Relaxed structures from a DFT study of the etch step (*Si)3SiH + H2O(g) + H2O(g) → (*Si)2SiH(OH) + *SiH + H2O(g) (H2O breaking the Si-Si back bond, with a second H2O as the proton's relay) on Si(111), with one H on each top Si atom

They can include metastable forms and reference structures, such as a clean host or a free molecule. Learned potentials proposed many of the starting structures, and made any amorphous part.

A slab (H22O2Si54), relaxed in r2SCAN+rVV10 with the first 27 atoms held:
78
Lattice="11.531 0 0 -5.7655 9.9861 0 0 0 25" pbc="T T F"
H 1.922 1.11 6
H 5.765 1.11 6
H 9.609 1.11 6
H 0 4.438 6
H 3.844 4.438 6
H 7.687 4.438 6
H -1.922 7.767 6
H 1.922 7.767 6
H 5.766 7.767 6
Si 1.922 1.11 7.496
Si 5.765 1.11 7.496
Si 9.609 1.11 7.496
Si 0 4.438 7.496
Si 3.844 4.438 7.496
Si 7.687 4.438 7.496
Si -1.922 7.767 7.496
Si 1.922 7.767 7.496
Si 5.766 7.767 7.496
Si 0 0 8.28
Si 3.844 0 8.28
Si 7.687 0 8.28
Si -1.922 3.329 8.28
Si 1.922 3.329 8.28
Si 5.766 3.329 8.28
Si -3.844 6.657 8.28
Si 0 6.657 8.28
Si 3.844 6.657 8.28
Si 0 0.001 10.628
Si 3.845 0.005 10.629
Si 7.686 0.006 10.63
Si 1.926 3.324 10.631
Si 5.767 3.328 10.637
Si 9.605 3.324 10.631
Si 0.001 6.655 10.617
Si 3.848 6.656 10.63
Si 7.685 6.656 10.63
Si 0.001 2.22 11.416
Si 3.848 2.221 11.437
Si 7.685 2.22 11.443
Si -1.918 5.547 11.397
Si 1.922 5.547 11.4
Si 5.767 5.545 11.434
Si -3.842 8.877 11.41
Si 0.001 8.871 11.397
Si 3.842 8.878 11.409
Si -1.919 5.545 13.738
Si 1.923 5.547 13.743
Si 0.001 8.873 13.737
Si -0.001 2.219 13.767
Si 3.853 2.219 13.799
Si 7.68 2.218 13.807
Si 5.77 5.538 13.797
Si -3.835 8.881 13.761
Si 3.833 8.883 13.759
Si 1.921 1.111 14.533
Si 9.613 1.11 14.54
Si 0.003 4.443 14.513
Si 3.829 4.446 14.546
Si 7.711 4.446 14.547
Si -1.914 7.759 14.508
Si 1.916 7.761 14.512
Si 5.764 7.778 14.499
Si 5.766 1.081 14.551
H 5.756 0.944 16.033
H 1.908 1.096 16.03
H 9.633 1.092 16.035
H 0.003 4.455 16.009
H 3.747 4.505 16.034
H 7.81 4.512 16.032
H -1.911 7.755 16.006
H 1.912 7.759 16.008
H 5.759 7.834 16.003
O 5.905 3.214 17.123
H 5.766 6.485 17.266
H 5.884 4.128 17.46
H 5.174 2.773 17.563
O 5.957 5.884 17.997
H 6.853 6.109 18.265

A slab (H22O2Si54), relaxed in r2SCAN+rVV10 with the first 27 atoms held:
78
Lattice="11.531 0 0 -5.7655 9.9861 0 0 0 25" pbc="T T F"
H 1.922 1.11 6
H 5.765 1.11 6
H 9.609 1.11 6
H 0 4.438 6
H 3.844 4.438 6
H 7.687 4.438 6
H -1.922 7.767 6
H 1.922 7.767 6
H 5.766 7.767 6
Si 1.922 1.11 7.496
Si 5.765 1.11 7.496
Si 9.609 1.11 7.496
Si 0 4.438 7.496
Si 3.844 4.438 7.496
Si 7.687 4.438 7.496
Si -1.922 7.767 7.496
Si 1.922 7.767 7.496
Si 5.766 7.767 7.496
Si 0 0 8.28
Si 3.844 0 8.28
Si 7.687 0 8.28
Si -1.922 3.329 8.28
Si 1.922 3.329 8.28
Si 5.766 3.329 8.28
Si -3.844 6.657 8.28
Si 0 6.657 8.28
Si 3.844 6.657 8.28
Si 0.001 0.002 10.629
Si 3.845 0.006 10.629
Si 7.687 0.006 10.63
Si 1.927 3.324 10.631
Si 5.764 3.328 10.637
Si 9.606 3.325 10.631
Si -0.001 6.655 10.617
Si 3.847 6.656 10.63
Si 7.684 6.656 10.631
Si 0.001 2.22 11.416
Si 3.848 2.22 11.443
Si 7.685 2.221 11.437
Si -1.92 5.547 11.4
Si 1.92 5.548 11.396
Si 5.766 5.546 11.435
Si -3.841 8.878 11.41
Si 0.001 8.871 11.395
Si 3.843 8.878 11.41
Si -1.921 5.547 13.743
Si 1.921 5.546 13.737
Si 0.001 8.874 13.736
Si 0.003 2.22 13.768
Si 3.853 2.219 13.807
Si 7.68 2.219 13.799
Si 5.764 5.539 13.798
Si -3.831 8.884 13.759
Si 3.837 8.882 13.761
Si 1.921 1.11 14.54
Si 9.613 1.112 14.534
Si 0.001 4.445 14.513
Si 3.823 4.447 14.546
Si 7.705 4.447 14.547
Si -1.912 7.761 14.511
Si 1.916 7.76 14.507
Si 5.77 7.778 14.5
Si 5.768 1.081 14.551
H 5.779 0.934 16.032
H 1.903 1.093 16.035
H 9.625 1.097 16.03
H 0.005 4.459 16.009
H 3.721 4.512 16.031
H 7.79 4.506 16.036
H -1.907 7.76 16.008
H 1.912 7.755 16.005
H 5.776 7.836 16.004
O 5.626 3.207 17.095
H 5.754 6.48 17.271
H 5.652 4.117 17.442
H 6.346 2.753 17.538
O 5.536 5.87 17.987
H 4.618 6.065 18.196

A slab (H20OSi54), relaxed in r2SCAN+rVV10 with the first 27 atoms held:
75
Lattice="11.531 0 0 -5.7655 9.9861 0 0 0 25" pbc="T T F"
H 1.922 1.11 6
H 5.765 1.11 6
H 9.609 1.11 6
H 0 4.438 6
H 3.844 4.438 6
H 7.687 4.438 6
H -1.922 7.767 6
H 1.922 7.767 6
H 5.766 7.767 6
Si 1.922 1.11 7.496
Si 5.765 1.11 7.496
Si 9.609 1.11 7.496
Si 0 4.438 7.496
Si 3.844 4.438 7.496
Si 7.687 4.438 7.496
Si -1.922 7.767 7.496
Si 1.922 7.767 7.496
Si 5.766 7.767 7.496
Si 0 0 8.28
Si 3.844 0 8.28
Si 7.687 0 8.28
Si -1.922 3.329 8.28
Si 1.922 3.329 8.28
Si 5.766 3.329 8.28
Si -3.844 6.657 8.28
Si 0 6.657 8.28
Si 3.844 6.657 8.28
Si 3.849 0.031 10.646
Si 11.52 -0.001 10.63
Si 1.916 3.324 10.643
Si 5.762 3.326 10.629
Si 9.603 3.318 10.629
Si 0.028 6.645 10.645
Si -3.795 6.686 10.588
Si 3.838 6.654 10.629
Si 1.911 9.98 10.631
Si 5.818 5.578 11.291
Si -0.008 2.213 11.432
Si 7.678 2.212 11.418
Si -1.913 5.541 11.394
Si -3.843 8.887 11.394
Si -0.01 8.87 11.425
Si 3.833 8.87 11.418
Si 3.836 2.253 11.485
Si 1.946 5.522 11.483
Si 5.86 5.599 13.595
Si -1.982 5.535 13.733
Si -3.882 8.829 13.734
Si -0.034 2.198 13.787
Si 7.643 2.187 13.771
H 4.583 4.866 13.84
Si -0.03 8.857 13.777
Si 3.794 8.851 13.77
Si 3.78 2.188 13.863
Si 1.862 5.505 13.859
Si 1.865 1.02 14.534
Si 9.571 1.085 14.535
Si -0.106 4.431 14.532
Si 7.65 4.412 14.498
Si -1.961 7.742 14.518
Si 5.727 7.743 14.495
Si 5.727 1.082 14.566
Si 1.881 7.741 14.565
Si 3.207 4.072 15.184
H 1.842 0.945 16.025
H 9.569 1.084 16.031
H -0.18 4.45 16.023
H 7.601 4.485 15.991
H -1.977 7.732 16.013
H 5.762 7.663 15.989
H 5.784 1.062 16.059
H 2.194 3.48 16.109
H 5.007 5.186 16.051
H 1.893 7.799 16.058
O 4.237 4.679 16.32

A slab (H20OSi54), relaxed in r2SCAN+rVV10 with the first 27 atoms held:
75
Lattice="11.531 0 0 -5.7655 9.9861 0 0 0 25" pbc="T T F"
H 1.922 1.11 6
H 5.765 1.11 6
H 9.609 1.11 6
H 0 4.438 6
H 3.844 4.438 6
H 7.687 4.438 6
H -1.922 7.767 6
H 1.922 7.767 6
H 5.766 7.767 6
Si 1.922 1.11 7.496
Si 5.765 1.11 7.496
Si 9.609 1.11 7.496
Si 0 4.438 7.496
Si 3.844 4.438 7.496
Si 7.687 4.438 7.496
Si -1.922 7.767 7.496
Si 1.922 7.767 7.496
Si 5.766 7.767 7.496
Si 0 0 8.28
Si 3.844 0 8.28
Si 7.687 0 8.28
Si -1.922 3.329 8.28
Si 1.922 3.329 8.28
Si 5.766 3.329 8.28
Si -3.844 6.657 8.28
Si 0 6.657 8.28
Si 3.844 6.657 8.28
Si 3.848 0.03 10.644
Si 1.915 3.324 10.641
Si 5.764 3.337 10.631
Si 9.601 3.319 10.629
Si 0.027 6.645 10.644
Si -3.793 6.687 10.588
Si 3.849 6.651 10.631
Si 1.911 9.979 10.631
Si 5.754 9.984 10.629
Si 5.829 5.584 11.317
Si -0.01 2.212 11.429
Si 7.675 2.212 11.417
Si -1.913 5.541 11.396
Si -3.843 8.888 11.396
Si -0.01 8.869 11.423
Si 3.832 8.868 11.417
Si 3.838 2.253 11.473
Si 1.948 5.525 11.473
Si 5.84 5.587 13.631
H 4.551 4.842 13.75
Si -1.995 5.526 13.736
Si -3.899 8.82 13.737
Si -0.041 2.194 13.784
Si 3.772 2.172 13.847
Si 7.64 2.189 13.77
Si 1.849 5.505 13.846
Si 3.796 8.847 13.77
Si -0.039 8.852 13.775
Si 1.855 1.015 14.531
Si 9.564 1.081 14.533
Si -0.111 4.426 14.53
Si 7.637 4.407 14.515
Si -1.971 7.736 14.515
Si 5.715 7.732 14.516
Si 5.724 1.079 14.558
Si 1.877 7.741 14.558
Si 3.267 4.102 15.109
H 1.841 0.96 16.025
H 9.566 1.082 16.029
H -0.167 4.44 16.023
H 7.628 4.463 16.007
H -1.981 7.73 16.012
H 5.759 7.697 16.008
H 5.771 1.064 16.054
H 2.321 3.557 16.144
O 4.454 4.788 16.064
H 1.888 7.789 16.053
H 4.287 4.691 17.005

A slab (H20OSi54), relaxed in r2SCAN+rVV10 with the first 27 atoms held:
75
Lattice="11.531 0 0 -5.7655 9.9861 0 0 0 25" pbc="T T F"
H 1.922 1.11 6
H 5.765 1.11 6
H 9.609 1.11 6
H 0 4.438 6
H 3.844 4.438 6
H 7.687 4.438 6
H -1.922 7.767 6
H 1.922 7.767 6
H 5.766 7.767 6
Si 1.922 1.11 7.496
Si 5.765 1.11 7.496
Si 9.609 1.11 7.496
Si 0 4.438 7.496
Si 3.844 4.438 7.496
Si 7.687 4.438 7.496
Si -1.922 7.767 7.496
Si 1.922 7.767 7.496
Si 5.766 7.767 7.496
Si 0 0 8.28
Si 3.844 0 8.28
Si 7.687 0 8.28
Si -1.922 3.329 8.28
Si 1.922 3.329 8.28
Si 5.766 3.329 8.28
Si -3.844 6.657 8.28
Si 0 6.657 8.28
Si 3.844 6.657 8.28
Si 3.849 0.031 10.646
Si 11.52 -0.001 10.63
Si 1.916 3.325 10.643
Si 5.762 3.326 10.629
Si 9.603 3.318 10.629
Si 0.029 6.645 10.646
Si -3.795 6.686 10.588
Si 3.838 6.654 10.629
Si 1.911 9.979 10.631
Si 5.817 5.577 11.291
Si -0.008 2.213 11.432
Si 7.678 2.211 11.418
Si -1.913 5.541 11.394
Si -3.843 8.887 11.394
Si -0.01 8.87 11.425
Si 3.833 8.87 11.418
Si 3.836 2.252 11.484
Si 1.947 5.523 11.484
Si 5.86 5.599 13.595
Si -1.978 5.536 13.733
Si -3.885 8.826 13.733
Si -0.034 2.198 13.787
Si 7.643 2.187 13.77
H 4.589 4.856 13.841
Si -0.029 8.857 13.777
Si 3.794 8.852 13.771
Si 3.777 2.183 13.86
Si 1.867 5.505 13.862
Si 1.863 1.016 14.533
Si 9.571 1.086 14.535
Si -0.102 4.431 14.532
Si 7.653 4.414 14.494
Si -1.961 7.743 14.518
Si 5.725 7.742 14.498
Si 5.726 1.083 14.565
Si 1.881 7.742 14.566
Si 3.211 4.065 15.184
H 1.843 0.944 16.024
H 9.569 1.085 16.03
H -0.18 4.449 16.023
H 7.6 4.485 15.988
H -1.977 7.732 16.013
H 5.763 7.665 15.992
H 5.782 1.064 16.058
H 2.19 3.486 16.108
H 5.077 5.065 16.051
H 1.893 7.801 16.059
O 4.252 4.654 16.32

A slab (H20OSi54), relaxed in r2SCAN+rVV10 with the first 27 atoms held:
75
Lattice="11.531 0 0 -5.7655 9.9861 0 0 0 25" pbc="T T F"
H 1.922 1.11 6
H 5.765 1.11 6
H 9.609 1.11 6
H 0 4.438 6
H 3.844 4.438 6
H 7.687 4.438 6
H -1.922 7.767 6
H 1.922 7.767 6
H 5.766 7.767 6
Si 1.922 1.11 7.496
Si 5.765 1.11 7.496
Si 9.609 1.11 7.496
Si 0 4.438 7.496
Si 3.844 4.438 7.496
Si 7.687 4.438 7.496
Si -1.922 7.767 7.496
Si 1.922 7.767 7.496
Si 5.766 7.767 7.496
Si 0 0 8.28
Si 3.844 0 8.28
Si 7.687 0 8.28
Si -1.922 3.329 8.28
Si 1.922 3.329 8.28
Si 5.766 3.329 8.28
Si -3.844 6.657 8.28
Si 0 6.657 8.28
Si 3.844 6.657 8.28
Si 3.841 0.028 10.644
Si -1.913 3.319 10.629
Si 1.925 3.336 10.631
Si 5.774 3.324 10.641
Si 7.661 6.646 10.644
Si -0.048 6.685 10.588
Si 3.839 6.651 10.631
Si -5.755 9.98 10.631
Si 1.934 9.984 10.629
Si 1.861 5.583 11.319
Si 0.014 2.212 11.417
Si 7.699 2.212 11.429
Si -1.929 5.542 11.396
Si -3.832 8.87 11.423
Si 0.002 8.886 11.396
Si 3.857 8.868 11.418
Si 3.851 2.251 11.472
Si 5.742 5.525 11.473
Si 1.849 5.59 13.633
Si -1.847 5.527 13.736
Si 0.056 8.823 13.736
Si 0.049 2.19 13.77
Si 3.917 2.175 13.845
Si 7.729 2.195 13.784
H 3.139 4.844 13.758
Si 5.841 5.507 13.846
Si 3.893 8.849 13.77
Si -3.804 8.854 13.775
Si 5.833 1.018 14.53
Si 9.657 1.082 14.533
Si 0.053 4.409 14.516
Si 7.801 4.426 14.53
Si -1.871 7.738 14.515
Si 1.973 7.736 14.516
Si 1.966 1.082 14.557
Si 5.812 7.743 14.558
Si 4.422 4.105 15.107
H 5.848 0.962 16.024
H 9.655 1.083 16.029
H 7.857 4.441 16.024
H 0.063 4.465 16.008
H -1.86 7.732 16.011
H 1.929 7.701 16.008
H 1.921 1.067 16.053
H 5.371 3.555 16.137
O 3.241 4.791 16.069
H 5.803 7.791 16.054
H 3.402 4.672 17.009
